Relaxed structures: Fm-3m Na2Se(110) on P63mc CdS(11-20)

3 cells of Na2Se(110) on 2 of CdS(11-20), with [001] along [0001]; the film is strained by +0.6% and +0.4% in the plane and −0.3% along its normal. The learned potential PET-MAD placed the film on the substrate, for up to three pairs of terminations. DFT then relaxed up to 6 Å on each side of the interface, with the rest of the substrate held and the rest of the film rigid, and the same atoms of each slab alone.

The interface (36 Cd, 48 Na, 36 S and 24 Se atoms), relaxed in r2SCAN+rVV10:
144
Lattice="6.7608 0 0 0 14.3734 0 0 0 50.4" pbc="T T F"
S 0.743 2.268 7.354
S 4.123 4.918 7.358
S 0.743 9.455 7.354
S 4.123 12.104 7.358
Cd 3.047 2.802 7.973
Cd 6.428 4.382 7.972
Cd 3.047 9.989 7.973
Cd 6.428 11.569 7.972
Cd 6.753 1.165 9.476
Cd 3.371 6.02 9.479
Cd 6.753 8.352 9.476
Cd 3.371 13.207 9.479
S 4.187 1.238 9.576
S 0.806 5.948 9.575
S 4.187 8.425 9.576
S 0.806 13.135 9.575
S 0.809 2.373 11.597
S 4.19 4.813 11.598
S 0.809 9.56 11.597
S 4.19 11.999 11.598
Cd 3.357 2.417 11.669
Cd 6.738 4.767 11.669
Cd 3.357 9.604 11.669
Cd 6.738 11.954 11.669
Cd 0.003 1.198 13.694
S 4.223 1.198 13.694
S 0.842 5.989 13.694
Cd 3.383 5.989 13.694
Cd 0.003 8.384 13.694
S 4.223 8.384 13.694
S 0.842 13.176 13.694
Cd 3.383 13.176 13.694
S 0.842 2.396 15.769
Cd 3.383 2.396 15.769
Cd 0.003 4.791 15.769
S 4.223 4.791 15.769
S 0.842 9.582 15.769
Cd 3.383 9.582 15.769
Cd 0.003 11.978 15.769
S 4.223 11.978 15.769
Cd 0.003 1.198 17.844
S 4.223 1.198 17.844
S 0.842 5.989 17.844
Cd 3.383 5.989 17.844
Cd 0.003 8.384 17.844
S 4.223 8.384 17.844
S 0.842 13.176 17.844
Cd 3.383 13.176 17.844
S 4.241 4.576 19.745
Cd 0.013 4.677 19.813
Cd 6.74 11.93 19.837
Cd 3.372 9.687 19.883
S 4.214 12.064 19.935
Cd 3.36 2.193 20.032
S 0.807 2.272 20.011
S 0.827 9.541 19.959
Cd 3.419 5.95 21.653
S 4.233 8.303 21.796
S 0.879 5.871 21.885
S 0.889 13.139 21.908
Cd 6.756 8.247 22.049
Cd 6.675 1.085 22.12
Cd 3.432 13.133 22.18
S 4.121 1.236 22.274
Cd 6.624 11.338 23.235
Cd 6.458 4.26 23.384
S 4.273 11.507 23.834
S 4.228 5.135 23.853
Cd 3.348 9.114 24.024
Cd 3.213 2.822 24.187
S 0.778 9.285 24.228
S 0.696 2.211 24.27
Na 2.174 5.852 26.382
Na 5.261 5.866 26.426
Na 5.372 1.021 26.474
Se 3.725 8.317 26.517
Na 2.036 10.849 26.483
Na 5.258 10.86 26.464
Na 1.947 1.029 26.677
Se 3.656 3.311 26.764
Se 3.596 13.209 26.799
Se 0.297 5.905 28.739
Na 1.951 8.34 28.842
Se 0.263 10.706 28.849
Se 0.236 1.12 28.949
Na 5.396 8.334 28.882
Na 1.902 3.476 28.976
Na 5.391 3.477 28.973
Na 1.914 13.103 29.012
Na 5.325 13.117 28.977
Na 1.955 1.12 31.295
Na 5.336 1.12 31.295
Se 3.646 3.516 31.295
Na 1.955 5.912 31.295
Na 5.336 5.912 31.295
Se 3.646 8.307 31.295
Na 1.955 10.703 31.295
Na 5.336 10.703 31.295
Se 3.646 13.098 31.295
Se 0.265 1.12 33.67
Na 1.955 3.516 33.67
Na 5.336 3.516 33.67
Se 0.265 5.912 33.67
Na 1.955 8.307 33.67
Na 5.336 8.307 33.67
Se 0.265 10.703 33.67
Na 1.955 13.098 33.67
Na 5.336 13.098 33.67
Na 1.955 1.12 36.044
Na 5.336 1.12 36.044
Se 3.646 3.516 36.044
Na 1.955 5.912 36.044
Na 5.336 5.912 36.044
Se 3.646 8.307 36.044
Na 1.955 10.703 36.044
Na 5.336 10.703 36.044
Se 3.646 13.098 36.044
Se 0.265 1.12 38.419
Na 1.955 3.516 38.419
Na 5.336 3.516 38.419
Se 0.265 5.912 38.419
Na 1.955 8.307 38.419
Na 5.336 8.307 38.419
Se 0.265 10.703 38.419
Na 1.955 13.098 38.419
Na 5.336 13.098 38.419
Na 1.947 1.12 40.775
Na 5.334 1.121 40.772
Na 1.947 5.911 40.775
Na 5.334 5.912 40.772
Na 1.947 10.702 40.775
Na 5.334 10.703 40.772
Se 3.643 3.516 40.856
Se 3.643 8.307 40.856
Se 3.643 13.099 40.856
Se 0.261 1.123 43.088
Na 1.788 3.518 43.086
Na 5.484 3.519 43.09
Se 0.261 5.914 43.088
Na 1.788 8.309 43.086
Na 5.484 8.31 43.09
Se 0.261 10.705 43.088
Na 1.788 13.1 43.086
Na 5.484 13.101 43.09

The strained slab of Fm-3m Na2Se(110) alone (48 Na and 24 Se atoms), relaxed in r2SCAN+rVV10:
72
Lattice="6.7608 0 0 0 14.3734 0 0 0 30.24" pbc="T T F"
Na 2.109 1.131 6.887
Na 5.174 1.13 6.892
Se 3.646 3.525 6.889
Na 2.109 5.922 6.887
Na 5.174 5.921 6.892
Se 3.646 8.316 6.889
Na 2.109 10.713 6.887
Na 5.174 10.712 6.892
Se 3.646 13.107 6.889
Se 0.268 1.128 9.123
Se 0.268 5.919 9.123
Se 0.268 10.71 9.123
Na 1.959 3.523 9.204
Na 5.335 3.523 9.202
Na 1.959 8.315 9.204
Na 5.335 8.314 9.202
Na 1.959 13.106 9.204
Na 5.335 13.105 9.202
Na 1.961 1.128 11.558
Na 5.342 1.128 11.558
Se 3.651 3.523 11.558
Na 1.961 5.919 11.558
Na 5.342 5.919 11.558
Se 3.651 8.314 11.558
Na 1.961 10.71 11.558
Na 5.342 10.71 11.558
Se 3.651 13.105 11.558
Se 0.271 1.128 13.933
Na 1.961 3.523 13.933
Na 5.342 3.523 13.933
Se 0.271 5.919 13.933
Na 1.961 8.314 13.933
Na 5.342 8.314 13.933
Se 0.271 10.71 13.933
Na 1.961 13.105 13.933
Na 5.342 13.105 13.933
Na 1.961 1.128 16.307
Na 5.342 1.128 16.307
Se 3.651 3.523 16.307
Na 1.961 5.919 16.307
Na 5.342 5.919 16.307
Se 3.651 8.314 16.307
Na 1.961 10.71 16.307
Na 5.342 10.71 16.307
Se 3.651 13.105 16.307
Se 0.271 1.128 18.682
Na 1.961 3.523 18.682
Na 5.342 3.523 18.682
Se 0.271 5.919 18.682
Na 1.961 8.314 18.682
Na 5.342 8.314 18.682
Se 0.271 10.71 18.682
Na 1.961 13.105 18.682
Na 5.342 13.105 18.682
Na 1.953 1.127 21.038
Na 5.34 1.128 21.035
Na 1.953 5.918 21.038
Na 5.34 5.919 21.035
Na 1.953 10.709 21.038
Na 5.34 10.71 21.035
Se 3.648 3.524 21.119
Se 3.648 8.315 21.119
Se 3.648 13.106 21.119
Na 1.794 3.525 23.349
Na 1.794 8.316 23.349
Na 1.794 13.107 23.349
Se 0.267 1.13 23.351
Na 5.49 3.526 23.353
Se 0.267 5.921 23.351
Na 5.49 8.317 23.353
Se 0.267 10.712 23.351
Na 5.49 13.108 23.353
